Relaxed structures from a DFT study of these cases:
- interstitial B in Al (Fm-3m)
- a neutral Al vacancy in Al (Fm-3m)
- B trapped at a vacancy in Al (Fm-3m)
- B migration by the interstitial mechanism in Al (Fm-3m)

They can include metastable forms, forms that only their symmetry keeps from distorting, and reference structures, such as a clean host or a free molecule. Many lattices were held, and may come from another functional. Learned potentials proposed many of the starting structures, and made any amorphous part.

A supercell (108 Al and 1 B atoms), relaxed in r2SCAN:
109
Lattice="0 0 11.9586 11.9586 0 0 0 11.9586 0" pbc="T T T"
Al 7.972 -0.001 0
Al 7.971 3.987 0
Al -0.001 7.971 0
Al 3.987 7.972 0.001
Al 7.973 7.973 0.001
B 1.997 1.988 1.986
Al 4.119 1.996 1.991
Al 7.972 1.993 1.995
Al 11.829 1.99 1.989
Al 5.987 3.999 1.995
Al 9.959 3.997 1.994
Al 1.989 4.112 1.991
Al 3.998 5.985 1.995
Al 7.973 5.987 1.995
Al 11.947 5.986 1.995
Al 1.993 7.972 1.995
Al 5.987 7.972 1.995
Al 9.958 7.972 1.995
Al 4 9.958 1.994
Al 7.972 9.958 1.995
Al 11.947 9.958 1.994
Al 1.995 11.825 1.992
Al 5.986 11.947 1.995
Al 9.958 11.946 1.994
Al 5.986 1.993 4
Al 9.958 1.993 3.998
Al 4.017 4.016 4.017
Al 7.972 3.988 3.989
Al 11.929 4.016 4.016
Al 1.994 5.985 3.998
Al 5.988 5.988 3.992
Al 9.958 5.987 3.992
Al -0.001 7.972 3.989
Al 3.988 7.973 3.989
Al 7.973 7.973 3.99
Al 1.994 9.958 3.999
Al 5.988 9.957 3.992
Al 9.957 9.957 3.992
Al 4.016 11.929 4.017
Al 11.928 11.928 4.016
Al 7.972 11.957 3.989
Al 1.989 1.992 4.11
Al 3.998 1.993 5.984
Al 7.973 1.994 5.987
Al 11.948 1.994 5.985
Al 1.995 3.997 5.985
Al 5.989 3.991 5.99
Al 9.958 3.99 5.988
Al 3.991 5.988 5.99
Al 7.974 5.984 5.985
Al 11.955 5.987 5.988
Al 1.994 7.972 5.987
Al 5.984 7.973 5.985
Al 9.963 7.972 5.985
Al 3.991 9.959 5.988
Al 7.974 9.962 5.985
Al 11.956 9.958 5.988
Al 1.994 11.948 5.985
Al 5.989 11.954 5.99
Al 9.959 11.955 5.988
Al 0 0 7.973
Al 3.987 0 7.973
Al 7.973 -0.001 7.973
Al 1.994 1.993 7.971
Al 5.987 1.994 7.972
Al 9.958 1.993 7.973
Al 0 3.987 7.973
Al 3.987 3.987 7.974
Al 7.973 3.989 7.974
Al 1.993 5.987 7.973
Al 5.984 5.984 7.975
Al 9.963 5.983 7.974
Al -0.001 7.972 7.973
Al 3.988 7.973 7.974
Al 7.974 7.973 7.975
Al 1.994 9.958 7.972
Al 5.983 9.962 7.974
Al 9.963 9.963 7.974
Al 3.999 1.993 9.959
Al 7.973 1.993 9.958
Al 11.945 1.993 9.958
Al 1.994 3.999 9.959
Al 5.987 3.99 9.959
Al 9.957 3.991 9.957
Al 3.991 5.988 9.958
Al 7.973 5.984 9.963
Al 11.955 5.988 9.958
Al 1.994 7.972 9.959
Al 5.984 7.973 9.964
Al 9.962 7.972 9.963
Al 3.991 9.957 9.958
Al 7.973 9.962 9.963
Al 11.955 9.956 9.957
Al 1.993 11.945 9.959
Al 5.988 11.955 9.958
Al 9.957 11.954 9.958
Al 1.991 1.991 11.823
Al 5.987 1.993 11.948
Al 9.957 1.993 11.947
Al 4.017 4.017 11.929
Al 11.926 4.017 11.928
Al 1.994 5.985 11.948
Al 1.994 9.958 11.947
Al 4.018 11.928 11.929
Al 11.926 11.926 11.927
Al 5.987 5.987 11.956
Al 9.957 5.988 11.956
Al 5.988 9.957 11.956
Al 9.956 9.956 11.956

A supercell (107 Al atoms), relaxed in r2SCAN:
107
Lattice="0 0 11.9586 11.9586 0 0 0 11.9586 0" pbc="T T T"
Al 3.986 -0.001 -0.001
Al 7.971 -0.001 0
Al 1.974 1.974 0
Al 5.979 1.991 0
Al 0 3.986 -0.001
Al 3.979 3.979 0
Al 7.978 3.979 0.001
Al 1.991 5.979 0
Al 5.979 5.979 0
Al 9.967 5.979 0
Al -0.001 7.971 0
Al 3.98 7.978 0.001
Al 7.979 7.978 -0.001
Al 5.979 9.966 0
Al 9.983 9.984 0
Al 5.978 0 1.991
Al 3.989 1.993 1.993
Al 7.97 1.992 1.993
Al 11.957 1.974 1.974
Al 1.992 3.989 1.993
Al 5.979 3.989 1.994
Al 9.966 3.988 1.993
Al -0.001 5.979 1.992
Al 3.988 5.978 1.994
Al 7.97 5.979 1.994
Al 1.992 7.969 1.993
Al 5.979 7.969 1.994
Al 9.965 7.969 1.993
Al 0.001 9.983 1.974
Al 3.989 9.965 1.993
Al 7.967 9.965 1.993
Al 1.974 11.957 1.975
Al 9.983 11.957 1.974
Al 3.979 -0.001 3.98
Al 7.978 0 3.98
Al 1.992 1.992 3.988
Al 5.98 1.994 3.988
Al 9.965 1.993 3.99
Al 0 3.979 3.98
Al 3.988 3.988 3.989
Al 7.97 3.988 3.988
Al 1.994 5.979 3.989
Al 5.979 5.979 3.986
Al 9.964 5.978 3.989
Al -0.001 7.978 3.98
Al 3.989 7.969 3.988
Al 7.97 7.969 3.989
Al 1.993 9.965 3.99
Al 5.979 9.964 3.989
Al 9.965 9.965 3.989
Al 0 11.957 3.986
Al 1.991 0 5.979
Al 5.979 0 5.979
Al 9.967 0 5.979
Al -0.001 1.991 5.979
Al 3.989 1.994 5.978
Al 7.969 1.994 5.98
Al 1.994 3.988 5.978
Al 5.979 3.986 5.979
Al 9.964 3.989 5.98
Al 0 5.979 5.979
Al 3.985 5.979 5.979
Al 7.973 5.979 5.979
Al 1.994 7.969 5.979
Al 5.979 7.974 5.979
Al 9.965 7.969 5.979
Al 0 9.967 5.979
Al 3.988 9.964 5.98
Al 7.97 9.964 5.979
Al 0 -0.001 7.971
Al 3.98 -0.001 7.979
Al 7.979 0 7.978
Al 1.994 1.993 7.968
Al 5.978 1.993 7.97
Al 9.965 1.992 7.97
Al -0.001 3.979 7.978
Al 3.989 3.989 7.97
Al 7.97 3.988 7.97
Al 1.994 5.978 7.97
Al 5.98 5.979 7.974
Al 9.964 5.979 7.97
Al 0.001 7.978 7.979
Al 3.989 7.969 7.969
Al 7.97 7.969 7.97
Al 1.993 9.965 7.969
Al 5.98 9.965 7.969
Al 9.966 9.964 7.967
Al 5.979 0 9.967
Al 9.983 -0.001 9.983
Al 0.001 1.975 9.983
Al 3.988 1.992 9.966
Al 7.967 1.993 9.965
Al 1.993 3.989 9.966
Al 5.978 3.988 9.965
Al 9.965 3.989 9.966
Al 0 5.979 9.967
Al 3.989 5.979 9.965
Al 7.969 5.978 9.966
Al 1.993 7.968 9.966
Al 5.979 7.97 9.965
Al 9.965 7.968 9.965
Al 3.99 9.964 9.965
Al 7.97 9.965 9.965
Al 11.957 9.983 9.984
Al 1.975 11.957 9.983
Al 9.983 1.974 11.957
Al 1.974 9.983 11.957

A supercell (107 Al and 1 B atoms), relaxed in r2SCAN:
108
Lattice="0 0 11.9586 11.9586 0 0 0 11.9586 0" pbc="T T T"
B 0 1.8 0
Al 2.094 1.99 0
Al 5.979 1.995 0
Al 9.863 1.989 0
Al -0.001 4.025 0
Al 3.994 3.998 0
Al 7.964 3.998 0
Al 1.996 5.971 0
Al 5.979 5.988 0
Al 9.961 5.971 0
Al 0 7.964 0
Al 3.982 7.991 0
Al 7.976 7.991 0
Al 1.969 9.991 0
Al 5.979 9.964 0
Al 9.989 9.991 0
Al 3.986 11.95 0
Al 7.972 11.95 0
Al 5.979 0.002 1.991
Al 3.987 1.994 2
Al 7.97 1.994 2
Al 2.02 4.012 2.021
Al 5.979 3.99 1.995
Al 9.937 4.012 2.021
Al -0.001 5.971 1.997
Al 3.993 5.988 1.995
Al 7.965 5.988 1.995
Al 1.993 7.97 1.994
Al 5.979 7.97 1.995
Al 9.965 7.97 1.994
Al -0.001 9.991 1.969
Al 3.996 9.957 2.001
Al 7.961 9.957 2.001
Al 1.999 11.931 1.999
Al 9.959 11.931 2
Al -0.001 1.989 2.095
Al 2 1.994 3.988
Al 5.979 1.994 3.992
Al 9.958 1.994 3.988
Al -0.001 3.998 3.994
Al 3.99 3.989 3.991
Al 7.967 3.989 3.991
Al 1.994 5.988 3.993
Al 5.979 5.991 3.989
Al 9.963 5.988 3.994
Al 0 7.991 3.983
Al 3.993 7.965 3.993
Al 7.965 7.965 3.993
Al 2 9.957 3.997
Al 5.979 9.966 3.989
Al 9.958 9.957 3.997
Al -0.001 11.95 3.987
Al 3.985 11.957 3.986
Al 7.973 11.957 3.986
Al 1.99 0.002 5.98
Al 5.979 0.003 5.98
Al 9.968 0.002 5.98
Al -0.001 1.995 5.98
Al 3.991 1.994 5.98
Al 7.966 1.994 5.98
Al 1.994 3.99 5.98
Al 5.979 3.994 5.98
Al 9.964 3.99 5.98
Al 0 5.988 5.98
Al 3.988 5.991 5.979
Al 7.97 5.991 5.98
Al 1.995 7.97 5.98
Al 5.979 7.978 5.98
Al 9.963 7.97 5.98
Al 0 9.964 5.98
Al 3.989 9.966 5.98
Al 7.969 9.966 5.98
Al 2 1.994 7.971
Al 5.979 1.994 7.967
Al 9.958 1.994 7.971
Al -0.001 3.998 7.965
Al 3.99 3.989 7.968
Al 7.967 3.989 7.968
Al 1.994 5.988 7.966
Al 5.979 5.991 7.971
Al 9.963 5.988 7.966
Al 0 7.991 7.976
Al 3.992 7.965 7.966
Al 7.965 7.965 7.966
Al 2 9.957 7.962
Al 5.979 9.966 7.97
Al 9.958 9.957 7.962
Al -0.001 11.95 7.973
Al 3.985 11.957 7.974
Al 7.973 11.957 7.974
Al -0.001 1.99 9.864
Al 2.02 4.012 9.938
Al 9.937 4.012 9.938
Al 5.979 0.002 9.969
Al 3.987 1.994 9.959
Al 7.97 1.994 9.959
Al 5.979 3.99 9.965
Al -0.001 5.971 9.962
Al 3.993 5.988 9.964
Al 7.965 5.988 9.964
Al 1.993 7.97 9.966
Al 5.979 7.97 9.964
Al 9.965 7.97 9.965
Al -0.001 9.991 9.99
Al 3.996 9.957 9.959
Al 7.961 9.957 9.958
Al 1.999 11.931 9.96
Al 9.959 11.931 9.96

A supercell (107 Al and 1 B atoms), relaxed in r2SCAN:
108
Lattice="0 0 11.9586 11.9586 0 0 0 11.9586 0" pbc="T T T"
Al 4.091 0.005 0.003
Al 8.003 0.024 0
Al 5.983 2.004 0.001
Al 3.995 3.992 0
Al 8.002 3.97 0
Al 11.912 3.954 0
Al 1.985 5.968 -0.001
Al 5.995 5.971 0
Al 3.997 7.963 -0.001
Al 7.982 7.971 -0.001
Al 2 9.827 0
Al 5.992 9.963 0
B 1.956 11.942 0.008
Al 9.957 0.021 1.998
Al 4.016 2.025 2.022
Al 7.992 1.993 1.974
Al 11.899 2.035 2.017
Al 1.991 3.992 2.002
Al 5.986 3.995 1.999
Al 9.951 3.984 1.984
Al 0.002 5.98 1.99
Al 3.986 5.979 1.995
Al 7.971 5.982 1.994
Al 1.995 7.962 2.006
Al 5.984 7.965 1.996
Al 9.96 7.968 1.992
Al 4.019 9.93 2.025
Al 11.931 9.941 2.016
Al 7.974 9.963 1.994
Al 5.98 11.957 2.005
Al 1.994 0.001 2.128
Al 1.985 2.006 3.986
Al 5.993 1.995 3.985
Al 9.952 1.997 3.999
Al 3.988 3.995 3.996
Al 7.964 3.993 3.992
Al 11.956 4 3.999
Al 1.994 5.98 3.995
Al 5.983 5.984 3.991
Al 9.963 5.977 3.983
Al 3.99 7.963 3.991
Al 7.97 7.968 3.992
Al 11.956 7.967 3.991
Al 1.993 9.952 3.993
Al 5.982 9.961 3.996
Al 9.958 9.967 3.988
Al 3.997 11.956 3.995
Al 7.968 11.955 3.998
Al 11.947 11.957 3.996
Al 5.982 -0.001 5.979
Al 9.955 -0.001 5.98
Al 3.986 1.992 5.979
Al 7.969 1.996 5.979
Al 11.954 1.994 5.977
Al 1.993 3.994 5.98
Al 5.98 3.99 5.979
Al 9.958 3.99 5.979
Al 3.988 5.977 5.979
Al 7.971 5.983 5.979
Al 11.957 5.985 5.978
Al 1.991 7.964 5.979
Al 5.985 7.968 5.979
Al 9.964 7.97 5.979
Al 0 9.961 5.976
Al 3.986 9.967 5.978
Al 7.968 9.96 5.979
Al 1.995 11.955 5.979
Al 1.984 2.002 7.974
Al 5.993 1.994 7.973
Al 9.95 1.997 7.957
Al 3.986 3.991 7.965
Al 7.964 3.992 7.966
Al 11.957 3.999 7.959
Al 1.994 5.981 7.962
Al 5.981 5.983 7.967
Al 9.963 5.976 7.974
Al 3.99 7.963 7.966
Al 7.97 7.968 7.965
Al 11.955 7.966 7.964
Al 1.992 9.952 7.964
Al 5.98 9.961 7.962
Al 9.957 9.966 7.967
Al 3.997 11.956 7.963
Al 7.966 11.955 7.96
Al 11.95 11.956 7.963
Al 2.002 11.954 9.844
Al 4.015 2.022 9.937
Al 11.899 2.033 9.94
Al 4.019 9.929 9.932
Al 11.932 9.941 9.938
Al 9.957 0.021 9.958
Al 7.992 1.992 9.985
Al 1.991 3.992 9.954
Al 5.985 3.993 9.961
Al 9.951 3.982 9.975
Al 0.002 5.979 9.965
Al 3.985 5.978 9.963
Al 7.97 5.982 9.963
Al 1.994 7.963 9.951
Al 5.985 7.963 9.962
Al 9.96 7.968 9.964
Al 7.973 9.963 9.963
Al 5.979 11.957 9.955
Al 11.775 0.129 11.955
Al 1.994 2.111 11.955
Al 9.962 5.979 11.957
Al 11.947 7.969 11.957
Al 9.976 9.972 11.957
